Relaxed structures from a DFT study of an O vacancy near the interface of amorphous Al2O3 on bixbyite In2O3(001)

They can include metastable forms and reference structures, such as a clean host or a free molecule. Learned potentials proposed many of the starting structures, and made any amorphous part.

A periodic cell (Al44In48O137, charge +2), relaxed in r2SCAN:
229
Lattice="10.1571 0 0 0 10.1571 0 0 0 26.5713" pbc="T T T"
O 8.803 6.308 0.006
O 6.593 4.098 0.098
O 3.846 9.429 0.278
In 0.059 4.848 0.985
In 2.644 7.798 0.973
In 0.195 9.865 0.989
In 2.707 2.708 1.079
In 5.261 0.513 1.237
In 7.825 2.656 1.16
In 5.284 5.407 1.225
In 7.603 7.725 1.18
O 1.233 6.335 1.964
O 9.311 1.221 2.07
O 6.293 9.071 2.142
O 4.132 3.975 2.159
O 3.975 6.773 2.31
O 1.343 3.623 2.425
O 9.081 8.643 2.445
O 1.68 9.156 2.373
O 3.624 1.297 2.488
O 8.744 4.104 2.487
O 6.75 6.29 2.518
O 6.471 1.707 2.619
In 7.824 0.095 3.329
In 2.643 5.193 3.274
In 9.989 2.669 3.638
In 0.473 7.721 3.595
In 4.884 2.653 3.737
In 5.512 7.724 3.677
In 2.652 0.137 3.973
In 7.781 5.198 4.054
O 3.994 8.703 4.739
O 8.752 1.259 4.844
O 1.355 1.728 4.782
O 6.423 3.65 4.815
O 1.71 6.343 4.797
O 9.107 6.79 4.777
O 3.636 4.12 4.869
O 6.789 9.166 4.853
O 4.089 1.31 5.25
O 9.219 4.01 5.24
O 6.325 6.415 5.24
O 1.243 9.099 5.169
In 0.156 0.486 6.201
In 2.69 2.688 6.222
In 7.78 2.676 6.218
In 5.223 4.876 6.234
In 0.156 5.568 6.209
In 2.669 7.764 6.193
In 7.765 7.761 6.208
In 5.231 9.951 6.205
O 6.342 1.343 7.18
O 1.279 4.04 7.205
O 4.098 6.424 7.187
O 9.196 9.106 7.171
O 3.649 9.186 7.538
O 1.726 1.262 7.564
O 9.126 1.716 7.631
O 6.813 4.11 7.561
O 8.744 6.346 7.555
O 1.345 6.805 7.616
O 6.422 8.73 7.626
O 4.037 3.643 7.66
In 7.768 0.147 8.401
In 2.698 5.234 8.43
In 0.514 2.685 8.758
In 5.594 2.695 8.777
In 4.881 7.776 8.751
In 9.965 7.774 8.755
In 2.702 0.159 9.101
In 7.79 5.23 9.099
O 6.819 1.271 9.948
O 4.043 1.734 9.95
O 9.147 3.656 9.881
O 6.437 6.815 9.873
O 1.351 8.742 9.888
O 8.739 9.195 9.947
O 1.745 4.115 9.994
O 3.661 6.365 9.977
O 6.392 4.052 10.331
O 9.218 6.422 10.347
O 4.116 9.149 10.322
O 1.284 1.356 10.358
In 5.233 0.527 11.327
In 7.828 2.691 11.283
In 0.191 4.879 11.303
In 5.28 5.603 11.304
In 2.71 7.815 11.297
In 7.756 7.768 11.301
In 0.142 9.98 11.296
In 2.707 2.682 11.357
O 4.159 4.048 12.23
O 6.31 9.121 12.256
O 9.228 1.354 12.382
O 1.281 6.423 12.36
O 6.467 1.803 12.658
O 8.833 4.094 12.659
O 6.815 6.342 12.696
O 4.059 6.901 12.72
O 9.122 8.746 12.669
O 1.709 9.185 12.671
O 1.439 3.662 12.811
O 3.659 1.331 12.886
In 7.714 0.108 13.44
In 2.778 5.301 13.441
In 4.971 2.79 13.843
In 0.445 7.734 13.815
In 10.058 2.715 13.922
In 5.54 7.78 13.94
In 7.989 5.281 14.164
In 2.601 0.058 14.271
O 4.1 4.524 14.901
O 9.019 6.919 14.911
O 6.995 8.957 14.928
O 6.746 3.654 15.032
O 1.143 1.415 15.118
O 4.188 9.097 15.061
O 8.709 1.157 15.16
O 5.798 1.325 15.249
O 2.105 6.307 15.313
O 9.417 4.093 15.433
O 6.389 6.383 15.531
O 1.155 8.911 15.465
Al 7.295 2.073 15.74
Al 7.891 7.865 15.928
Al 10.108 0.162 16.014
Al 4.813 0.192 16.15
Al 6.027 4.785 16.232
Al 3.131 5.039 16.34
O 3.405 1.209 16.514
O 1.717 3.913 16.5
Al 1.698 7.411 16.707
Al 1.929 2.112 16.807
Al 0.112 4.733 16.83
O 9.135 9.01 16.807
O 4.672 4.157 17.226
O 7.513 4.74 17.39
O 0.188 6.502 17.353
O 0.548 1.095 17.508
O 7.336 2.049 17.501
O 3.063 6.306 17.644
O 5.761 9.853 17.566
O 7.489 7.528 17.712
O 1.593 8.682 18.04
Al 9.38 7.852 18.238
Al 8.049 3.342 18.519
O 9.841 3.85 18.482
O 2.402 2.797 18.622
Al 4.128 3.239 18.613
Al 6.022 8.358 18.623
Al 6.599 0.87 18.666
Al 7.432 5.942 18.651
Al 0.892 0.005 18.799
O 4.312 8.207 19.087
Al 3.839 6.372 19.328
O 5.919 6.51 19.319
O 5.101 1.866 19.379
Al 2.713 8.662 19.425
O 9.678 9.226 19.523
Al 1.11 3.534 19.618
O 8.767 6.641 19.648
O 6.961 4.149 19.735
O 6.926 9.534 19.682
O 2.41 0.208 19.777
O 4.193 4.574 19.774
O 7.867 1.819 19.865
O 2.216 7.151 20.143
Al 3.974 0.964 20.733
Al 8.352 9.441 20.724
O 1.879 4.641 20.84
Al 5.83 5.326 20.754
O 0.39 2.584 20.948
Al 6.412 2.661 20.899
Al 8.945 2.037 21.333
O 4.373 6.317 21.324
Al 8.528 6.55 21.422
O 3.111 2.362 21.457
Al 1.538 6.268 21.513
Al 3.606 4.159 21.602
O 5.6 1.2 21.689
O 3.725 9.448 21.745
O 5.395 3.889 21.826
O 9.089 0.384 21.927
O 7.17 5.626 21.89
O 7.89 8.171 21.867
O 7.742 2.951 22.128
O 10.028 5.915 22.114
Al 3.979 7.711 22.307
Al 1.594 2.703 22.444
O 2.325 7.25 22.784
O 1.416 0.928 22.923
Al 2.904 0.033 23.13
O 2.769 4.225 23.236
Al 6.884 4.195 23.184
Al 10.085 0.064 23.424
Al 6.942 8.25 23.432
Al 5.726 1.172 23.463
O 5.212 7.759 23.587
O 0.423 3.247 23.703
Al 9.952 4.933 23.685
O 0.061 8.546 23.921
O 6.896 9.998 23.973
O 4.083 0.925 24.052
O 6.131 2.718 24.178
O 8.344 4.666 24.227
O 6.002 5.32 24.268
O 7.926 7.288 24.483
Al 1.703 7.698 24.508
O 2.548 9.274 24.53
O 0.852 5.959 24.651
O 9.421 1.037 24.761
Al 2.523 4.939 24.966
Al 4.886 6.473 24.976
O 3.132 6.749 25.297
Al 7.904 0.34 25.399
Al 0.404 2.459 25.428
Al 7.423 5.701 25.4
Al 9.431 7.728 25.415
Al 5.319 3.285 25.641
Al 3.22 0.428 25.667
O 4.154 4.64 25.79
O 1.659 3.816 26.076
O 1.577 1.177 26.276
O 6.045 6.795 26.34
O 0.899 8.118 26.279
O 8.591 9.116 26.304
O 4.265 1.947 26.379
O 6.898 1.158 26.519
O 9.409 3.205 26.506

A periodic cell (Al44In48O137, charge +2), relaxed in r2SCAN:
229
Lattice="10.1571 0 0 0 10.1571 0 0 0 26.5713" pbc="T T T"
O 6.462 4.039 0.146
O 1.884 4.402 0.232
O 3.856 9.486 0.305
In 2.669 7.794 0.969
In 7.855 2.705 1.128
In 0.067 4.954 1.106
In 7.603 7.776 1.144
In 0.213 9.868 1.082
In 5.269 0.572 1.231
In 2.702 2.771 1.284
In 5.358 5.452 1.287
O 9.302 1.272 2.086
O 1.207 6.442 2.111
O 6.305 9.111 2.108
O 4.187 4.039 2.222
O 4.008 6.804 2.333
O 9.075 8.679 2.431
O 1.714 9.184 2.405
O 3.653 1.325 2.542
O 8.727 4.149 2.466
O 6.806 6.362 2.526
O 6.483 1.742 2.599
O 1.349 3.651 2.682
In 7.813 0.137 3.325
In 2.656 5.254 3.331
In 0.474 7.763 3.645
In 9.967 2.682 3.7
In 5.518 7.772 3.678
In 4.912 2.679 3.771
In 2.658 0.154 4.011
In 7.784 5.234 4.069
O 1.343 1.705 4.828
O 6.441 3.681 4.817
O 9.099 6.821 4.788
O 3.994 8.725 4.758
O 6.784 9.195 4.841
O 8.734 1.274 4.862
O 3.652 4.139 4.901
O 1.718 6.365 4.87
O 6.311 6.442 5.234
O 1.238 9.109 5.199
O 4.093 1.335 5.272
O 9.197 4.038 5.252
In 0.146 0.493 6.225
In 2.677 2.704 6.229
In 7.769 2.698 6.233
In 5.213 4.902 6.242
In 0.15 5.588 6.223
In 2.663 7.779 6.22
In 7.748 7.782 6.211
In 5.219 9.966 6.214
O 6.33 1.362 7.176
O 1.257 4.047 7.198
O 4.09 6.441 7.198
O 9.177 9.117 7.174
O 8.723 6.359 7.545
O 3.633 9.205 7.547
O 1.711 1.274 7.58
O 9.108 1.725 7.635
O 6.788 4.123 7.554
O 1.331 6.817 7.644
O 6.402 8.748 7.621
O 4.016 3.662 7.665
In 7.746 0.165 8.397
In 2.677 5.241 8.426
In 0.494 2.696 8.757
In 5.558 2.698 8.765
In 4.854 7.792 8.754
In 9.944 7.783 8.755
In 2.666 0.157 9.111
In 7.756 5.245 9.083
O 6.403 6.819 9.838
O 6.776 1.271 9.94
O 4.008 1.734 9.93
O 9.102 3.661 9.851
O 1.321 8.742 9.904
O 8.715 9.215 9.934
O 1.722 4.119 9.972
O 3.627 6.369 9.974
O 6.343 4.06 10.302
O 9.183 6.438 10.324
O 4.076 9.142 10.329
O 1.245 1.356 10.358
In 5.185 0.53 11.323
In 2.684 2.678 11.337
In 7.76 2.704 11.258
In 0.137 4.881 11.262
In 5.232 5.595 11.279
In 2.678 7.8 11.31
In 7.716 7.797 11.255
In 0.111 9.987 11.294
O 6.267 9.121 12.236
O 4.148 4.034 12.255
O 9.157 1.355 12.356
O 1.222 6.413 12.357
O 6.41 1.815 12.648
O 8.743 4.115 12.602
O 6.793 6.376 12.601
O 1.335 3.644 12.698
O 4.01 6.831 12.714
O 9.078 8.758 12.652
O 1.667 9.176 12.684
O 3.623 1.289 12.834
In 7.65 0.122 13.412
In 2.698 5.229 13.4
In 9.979 2.724 13.839
In 0.395 7.744 13.785
In 4.885 2.727 13.889
In 5.528 7.731 13.908
In 7.888 5.321 14.086
In 2.598 0.052 14.261
O 3.442 3.958 14.914
O 8.963 6.952 14.922
O 6.988 8.952 14.905
O 1.101 1.48 15.048
O 4.173 8.991 14.979
O 6.722 3.588 15.069
O 8.697 1.133 15.17
O 5.809 1.236 15.204
O 9.371 4.15 15.281
O 6.156 6.149 15.276
O 2.166 6.317 15.268
O 1.123 8.91 15.482
Al 7.265 2.017 15.744
Al 10.123 0.224 16.012
Al 8.025 8.07 15.956
Al 4.822 0.072 16.054
O 3.352 1.069 16.23
Al 6.211 4.768 16.306
Al 3.018 5.008 16.299
Al 1.993 2.118 16.627
Al 1.664 7.373 16.653
O 1.46 4.064 16.813
Al 9.852 4.824 16.804
O 9.168 9.1 16.92
O 4.733 4.221 17.085
O 0.108 6.556 17.291
O 0.648 1.154 17.448
O 7.749 4.835 17.39
O 7.196 7.554 17.42
O 7.281 2.068 17.501
O 5.619 9.832 17.556
O 2.851 6.215 17.656
O 1.463 8.644 18.134
O 2.647 2.723 18.36
Al 9.787 8.069 18.362
Al 4.338 3.223 18.48
O 9.781 3.796 18.48
Al 7.65 6.23 18.477
Al 6.528 0.803 18.638
Al 5.946 8.277 18.587
Al 8.095 3.187 18.666
Al 1.4 3.962 18.716
Al 0.973 0.174 18.82
O 4.23 7.976 18.996
O 5.082 1.816 19.337
Al 3.41 6.223 19.396
O 6.249 6.585 19.409
O 8.929 6.919 19.515
Al 2.758 8.701 19.479
O 4.349 4.564 19.615
O 6.871 9.459 19.597
O 9.741 9.535 19.575
O 2.526 0.281 19.687
O 6.936 3.959 19.73
O 7.769 1.579 19.871
O 1.954 4.936 20.063
O 2.148 7.337 20.323
Al 5.951 5.33 20.61
Al 8.291 9.918 20.622
Al 3.972 1.041 20.705
Al 6.513 2.578 20.89
O 4.321 6.259 21.196
Al 3.697 4.218 21.332
Al 8.572 6.798 21.296
O 3.11 2.466 21.444
Al 1.681 6.151 21.609
O 5.558 1.226 21.688
O 3.738 9.467 21.683
O 5.436 3.951 21.781
O 7.305 5.687 21.766
O 7.934 8.414 21.789
O 9.189 0.568 22.011
O 10.077 6.12 21.997
O 7.638 2.898 22.229
Al 4.016 7.697 22.199
O 2.451 4.661 22.532
O 0.135 3.377 22.584
Al 9.057 2.17 22.746
O 1.52 0.952 22.845
Al 1.86 2.866 22.756
O 2.432 7.321 22.869
Al 6.847 4.296 23.098
Al 2.973 10.141 23.14
Al 6.956 8.348 23.323
Al 0.112 10.123 23.3
Al 5.712 1.246 23.448
Al 9.967 5.012 23.412
O 5.234 7.8 23.487
O 0.126 8.525 23.918
O 6.92 10.099 23.922
O 4.108 0.923 24.076
O 8.422 4.688 24.146
O 6.105 2.778 24.185
O 6.113 5.464 24.178
O 7.954 7.432 24.434
O 9.428 1.287 24.457
O 1.766 3.136 24.543
O 0.908 5.847 24.555
Al 1.783 7.691 24.553
O 2.476 9.368 24.593
Al 4.835 6.408 24.935
Al 2.349 4.863 25.187
Al 7.913 0.432 25.325
O 4.118 4.621 25.326
Al 7.492 5.849 25.26
Al 9.455 7.828 25.406
O 3.146 6.834 25.484
Al 0.543 2.355 25.568
Al 5.243 3.278 25.626
Al 3.209 0.483 25.71
O 8.691 9.284 26.229
O 6.042 6.768 26.306
O 0.893 8.085 26.293
O 4.178 2.007 26.418
O 1.54 1.152 26.456
O 6.923 1.222 26.473
O 9.547 3.233 26.496
O 8.8 6.394 26.526

A periodic cell (Al44In48O137, charge +1, net moment 1 μB), relaxed in r2SCAN:
229
Lattice="10.1571 0 0 0 10.1571 0 0 0 26.5713" pbc="T T T"
O 8.83 6.387 0.03
O 6.481 4.133 0.094
O 3.826 9.621 0.278
In 2.703 7.946 1.029
In 7.82 2.723 1.127
In 0.052 4.931 1.122
In 0.162 9.906 1.066
In 5.269 0.63 1.229
In 2.673 2.773 1.187
In 7.604 7.816 1.183
In 5.377 5.503 1.331
O 1.24 6.466 2.045
O 9.293 1.296 2.075
O 6.278 9.152 2.133
O 4.137 4.087 2.153
O 4.016 6.868 2.343
O 1.689 9.266 2.401
O 3.629 1.384 2.512
O 8.698 4.156 2.488
O 9.073 8.715 2.47
O 6.47 1.795 2.606
O 1.33 3.692 2.59
O 6.814 6.397 2.554
In 7.797 0.17 3.345
In 2.649 5.287 3.315
In 0.469 7.785 3.641
In 9.966 2.715 3.691
In 5.517 7.814 3.713
In 4.885 2.73 3.753
In 2.654 0.207 4.016
In 7.782 5.255 4.096
O 1.34 1.757 4.822
O 6.423 3.707 4.826
O 9.1 6.843 4.801
O 3.98 8.77 4.766
O 8.734 1.306 4.863
O 3.64 4.173 4.882
O 1.707 6.395 4.851
O 6.781 9.229 4.868
O 1.232 9.143 5.193
O 4.093 1.375 5.264
O 9.201 4.057 5.263
O 6.31 6.47 5.254
In 0.141 0.518 6.228
In 2.676 2.735 6.238
In 7.761 2.718 6.242
In 0.148 5.612 6.233
In 2.655 7.809 6.223
In 7.752 7.807 6.23
In 5.212 10.002 6.231
In 5.209 4.927 6.253
O 6.327 1.384 7.201
O 1.257 4.071 7.213
O 4.08 6.463 7.201
O 9.183 9.138 7.198
O 1.711 1.295 7.582
O 9.103 1.744 7.644
O 6.786 4.144 7.568
O 8.724 6.375 7.564
O 1.331 6.84 7.65
O 6.403 8.771 7.639
O 3.633 9.226 7.556
O 4.016 3.683 7.675
In 7.751 0.177 8.42
In 2.672 5.26 8.444
In 0.492 2.708 8.765
In 5.56 2.716 8.788
In 4.862 7.803 8.758
In 9.941 7.794 8.777
In 2.666 0.172 9.114
In 7.765 5.251 9.099
O 4.014 1.732 9.945
O 9.109 3.659 9.884
O 6.41 6.831 9.86
O 1.322 8.761 9.916
O 6.785 1.28 9.966
O 1.713 4.126 9.995
O 3.636 6.381 9.981
O 8.709 9.217 9.97
O 6.371 4.062 10.326
O 9.181 6.436 10.349
O 4.085 9.153 10.335
O 1.238 1.36 10.372
In 5.203 0.522 11.33
In 2.672 2.671 11.34
In 7.785 2.699 11.291
In 0.133 4.874 11.294
In 5.25 5.607 11.283
In 2.683 7.819 11.304
In 7.72 7.783 11.298
In 0.11 9.986 11.323
O 4.142 4.022 12.176
O 1.236 6.417 12.319
O 6.268 9.116 12.284
O 9.176 1.347 12.415
O 6.435 1.797 12.668
O 8.766 4.104 12.663
O 6.789 6.354 12.655
O 4.027 6.878 12.713
O 9.087 8.743 12.689
O 1.667 9.162 12.711
O 1.369 3.634 12.774
O 3.62 1.296 12.872
In 2.736 5.258 13.343
In 7.665 0.092 13.461
In 4.922 2.743 13.838
In 0.403 7.692 13.8
In 10.004 2.711 13.908
In 5.515 7.737 13.958
In 7.877 5.29 14.162
In 2.59 0.042 14.28
O 3.857 4.295 14.821
O 8.956 6.925 14.931
O 6.98 8.929 14.966
O 1.081 1.376 15.106
O 6.676 3.594 15.084
O 4.145 9.021 15.075
O 8.67 1.095 15.228
O 5.776 1.235 15.226
O 2.042 6.261 15.19
O 9.314 4.089 15.384
O 6.186 6.216 15.379
O 1.134 8.86 15.514
Al 7.239 2.02 15.746
Al 10.095 0.142 16.049
Al 7.972 7.967 15.997
Al 4.791 0.12 16.144
Al 3.021 4.945 16.233
Al 6.016 4.746 16.291
O 3.357 1.141 16.417
O 1.601 3.858 16.465
Al 1.667 7.346 16.585
Al 1.909 2.074 16.748
Al 0.021 4.714 16.758
O 9.175 8.985 16.942
O 4.589 4.146 17.183
O 0.161 6.47 17.261
O 7.45 4.814 17.445
O 0.598 1.038 17.522
O 7.24 2.075 17.504
O 2.841 6.204 17.524
O 7.22 7.529 17.552
O 5.65 9.86 17.63
O 1.498 8.527 18.178
O 9.73 3.797 18.349
Al 9.801 7.899 18.338
Al 7.96 3.377 18.504
O 2.393 2.754 18.552
Al 4.113 3.214 18.593
Al 7.545 6.148 18.596
Al 6.556 0.862 18.662
Al 5.984 8.302 18.653
Al 0.998 0.036 18.861
O 4.28 7.894 18.896
Al 3.139 6.055 19.267
O 5.091 1.866 19.364
Al 1.043 3.619 19.384
Al 2.864 8.64 19.435
O 8.964 6.759 19.572
O 9.773 9.337 19.603
O 2.585 0.2 19.694
O 4.154 4.578 19.743
O 6.313 6.724 19.669
O 6.929 9.554 19.667
O 7.912 1.836 19.843
O 6.921 4.112 19.77
O 1.649 5.149 19.934
O 2.394 7.327 20.456
Al 4.085 0.997 20.733
Al 8.365 9.483 20.698
Al 5.973 5.429 20.807
Al 6.531 2.697 20.924
O 0.461 2.754 20.879
Al 9.037 2.074 21.247
Al 8.652 6.593 21.378
O 3.229 2.407 21.471
Al 3.841 4.217 21.551
Al 1.667 6.105 21.624
O 4.436 6.106 21.569
O 5.704 1.23 21.673
O 3.815 9.48 21.742
O 9.129 0.44 21.888
O 5.538 3.891 21.858
O 7.361 5.605 21.922
O 7.969 8.198 21.857
O 7.89 2.965 22.14
O 10.111 5.912 22.145
Al 3.977 7.666 22.249
Al 1.636 2.768 22.33
O 2.31 4.536 22.363
O 1.444 0.967 22.802
O 2.404 7.263 22.939
Al 2.956 0.095 23.097
Al 7.058 4.22 23.199
Al 10.122 0.098 23.36
Al 5.785 1.214 23.447
Al 6.971 8.258 23.401
O 5.235 7.763 23.553
Al 10.098 4.969 23.723
O 0.683 3.3 23.835
O 0.103 8.607 23.928
O 4.117 1.043 24.006
O 6.908 10.01 23.951
O 6.232 2.746 24.17
O 8.496 4.688 24.285
O 6.167 5.36 24.261
O 7.978 7.355 24.488
O 2.548 9.442 24.546
Al 1.754 7.86 24.559
O 9.405 1.067 24.688
O 0.926 6.056 24.721
Al 4.915 6.448 24.901
O 4.048 4.685 25.161
Al 7.896 0.368 25.374
Al 0.308 2.4 25.391
Al 2.433 5.315 25.412
Al 7.508 5.78 25.391
Al 9.464 7.812 25.436
Al 5.275 3.397 25.517
Al 3.235 0.618 25.647
O 3.2 6.958 25.568
O 1.608 1.394 26.207
O 6.043 6.792 26.322
O 0.91 8.233 26.304
O 8.599 9.183 26.305
O 4.242 2.122 26.352
O 6.917 1.199 26.501
O 9.47 3.257 26.515
O 1.756 4.253 26.557

A periodic cell (Al44In48O137, charge +2), relaxed in r2SCAN:
229
Lattice="10.1571 0 0 0 10.1571 0 0 0 26.5713" pbc="T T T"
O 1.763 4.277 0.014
O 8.827 6.389 0.043
O 6.463 4.12 0.121
O 3.817 9.627 0.296
In 2.697 7.948 1.03
In 7.816 2.723 1.129
In 0.046 4.936 1.124
In 0.158 9.907 1.064
In 5.265 0.637 1.232
In 2.669 2.779 1.19
In 7.595 7.818 1.182
In 5.367 5.505 1.329
O 9.293 1.294 2.083
O 1.231 6.468 2.059
O 6.274 9.155 2.14
O 4.13 4.094 2.168
O 4.008 6.871 2.352
O 1.681 9.269 2.41
O 3.623 1.39 2.523
O 8.695 4.156 2.496
O 9.065 8.716 2.478
O 6.465 1.794 2.618
O 1.326 3.691 2.603
O 6.803 6.399 2.56
In 7.793 0.17 3.344
In 2.64 5.287 3.318
In 0.464 7.789 3.643
In 9.96 2.716 3.694
In 5.515 7.816 3.712
In 4.878 2.732 3.757
In 2.648 0.209 4.019
In 7.775 5.257 4.098
O 1.333 1.757 4.827
O 6.416 3.71 4.829
O 9.095 6.844 4.803
O 3.977 8.77 4.767
O 8.728 1.308 4.864
O 3.633 4.175 4.889
O 1.702 6.399 4.854
O 6.777 9.23 4.871
O 1.229 9.145 5.197
O 4.086 1.374 5.269
O 9.193 4.06 5.267
O 6.304 6.472 5.257
In 0.135 0.521 6.231
In 2.671 2.735 6.242
In 7.755 2.719 6.244
In 0.142 5.614 6.236
In 2.65 7.81 6.225
In 7.746 7.808 6.233
In 5.207 10.001 6.234
In 5.204 4.926 6.258
O 6.323 1.384 7.196
O 1.252 4.072 7.21
O 4.074 6.463 7.199
O 9.177 9.139 7.193
O 1.706 1.295 7.583
O 9.1 1.745 7.642
O 6.782 4.144 7.567
O 8.716 6.377 7.563
O 1.323 6.842 7.647
O 6.395 8.771 7.638
O 3.627 9.226 7.554
O 4.013 3.683 7.675
In 7.746 0.178 8.422
In 2.666 5.261 8.445
In 0.488 2.708 8.77
In 5.556 2.716 8.792
In 4.855 7.803 8.763
In 9.934 7.795 8.781
In 2.66 0.171 9.118
In 7.76 5.251 9.104
O 4.008 1.73 9.939
O 9.103 3.658 9.88
O 6.405 6.832 9.857
O 1.318 8.76 9.912
O 6.779 1.281 9.96
O 1.707 4.124 9.988
O 3.63 6.384 9.975
O 8.706 9.215 9.964
O 6.365 4.064 10.321
O 9.177 6.434 10.344
O 4.08 9.154 10.332
O 1.233 1.357 10.369
In 5.196 0.522 11.336
In 2.668 2.67 11.343
In 7.779 2.699 11.294
In 0.127 4.871 11.298
In 5.245 5.607 11.287
In 2.679 7.82 11.309
In 7.716 7.782 11.302
In 0.107 9.984 11.33
O 4.135 4.021 12.169
O 1.232 6.417 12.312
O 6.266 9.116 12.277
O 9.167 1.347 12.409
O 6.786 6.351 12.649
O 6.425 1.797 12.661
O 8.758 4.104 12.659
O 4.024 6.874 12.705
O 9.086 8.741 12.684
O 1.666 9.163 12.708
O 1.358 3.633 12.763
O 3.615 1.293 12.863
In 2.728 5.256 13.345
In 7.657 0.091 13.467
In 4.916 2.738 13.845
In 0.403 7.689 13.805
In 9.997 2.708 13.912
In 5.511 7.731 13.961
In 7.87 5.287 14.166
In 2.585 0.042 14.288
O 3.84 4.281 14.815
O 8.95 6.925 14.923
O 6.977 8.921 14.963
O 1.072 1.374 15.098
O 6.669 3.589 15.083
O 4.145 9.017 15.065
O 8.665 1.095 15.222
O 5.778 1.226 15.218
O 2.037 6.261 15.183
O 9.308 4.089 15.38
O 6.178 6.206 15.371
O 1.131 8.858 15.511
Al 7.235 2.018 15.75
Al 10.091 0.14 16.05
Al 7.972 7.964 16
Al 4.791 0.112 16.139
Al 3.017 4.938 16.233
Al 6.017 4.742 16.297
O 3.35 1.133 16.391
O 1.594 3.854 16.46
Al 1.663 7.34 16.586
Al 1.908 2.073 16.747
Al 0.015 4.71 16.76
O 9.171 8.983 16.94
O 4.585 4.142 17.179
O 0.154 6.468 17.257
O 7.449 4.81 17.447
O 0.601 1.033 17.519
O 7.236 2.072 17.506
O 2.834 6.198 17.522
O 7.216 7.521 17.551
O 5.642 9.856 17.63
O 1.496 8.522 18.179
Al 9.797 7.896 18.34
O 9.73 3.794 18.35
O 2.393 2.754 18.548
Al 7.96 3.373 18.51
Al 4.113 3.217 18.597
Al 7.543 6.142 18.602
Al 6.549 0.86 18.662
Al 5.981 8.296 18.654
Al 0.997 0.034 18.861
O 4.277 7.88 18.892
Al 3.146 6.058 19.266
O 5.089 1.866 19.366
Al 1.045 3.621 19.387
Al 2.864 8.637 19.432
O 8.964 6.757 19.575
O 9.77 9.338 19.602
O 2.587 0.197 19.694
O 4.158 4.58 19.747
O 6.315 6.727 19.677
O 6.924 9.553 19.667
O 7.911 1.838 19.847
O 6.926 4.118 19.777
O 1.653 5.153 19.936
O 2.405 7.33 20.468
Al 4.082 0.997 20.735
Al 8.362 9.485 20.698
Al 5.974 5.431 20.816
Al 6.532 2.698 20.928
O 0.462 2.757 20.884
Al 9.037 2.076 21.248
Al 8.65 6.593 21.38
O 3.228 2.407 21.477
Al 3.842 4.218 21.556
Al 1.668 6.103 21.623
O 4.437 6.103 21.579
O 5.702 1.231 21.678
O 3.814 9.484 21.754
O 9.127 0.441 21.891
O 5.54 3.89 21.867
O 7.36 5.61 21.937
O 7.97 8.2 21.862
O 7.892 2.964 22.148
O 10.111 5.916 22.151
Al 3.971 7.666 22.247
Al 1.636 2.771 22.335
O 2.309 4.537 22.37
O 1.441 0.972 22.817
O 2.405 7.259 22.952
Al 2.955 0.101 23.105
Al 7.059 4.218 23.205
Al 10.118 0.1 23.361
Al 5.781 1.215 23.45
Al 6.968 8.258 23.4
O 5.233 7.758 23.56
Al 10.099 4.974 23.726
O 0.689 3.307 23.853
O 0.104 8.612 23.941
O 4.115 1.048 24.021
O 6.902 10.008 23.959
O 6.235 2.742 24.184
O 8.499 4.691 24.295
O 6.166 5.35 24.281
O 7.974 7.362 24.499
Al 1.754 7.865 24.559
O 2.546 9.447 24.557
O 9.4 1.065 24.697
O 0.915 6.067 24.739
Al 4.913 6.451 24.904
O 4.042 4.692 25.174
Al 7.889 0.365 25.377
Al 0.297 2.397 25.393
Al 2.427 5.323 25.418
Al 7.514 5.79 25.388
Al 9.467 7.814 25.44
Al 5.27 3.402 25.519
O 3.196 6.965 25.587
Al 3.23 0.619 25.655
O 1.595 1.394 26.234
O 6.042 6.794 26.334
O 0.907 8.245 26.323
O 8.597 9.184 26.317
O 4.234 2.126 26.366
O 6.919 1.191 26.519
O 9.472 3.257 26.529
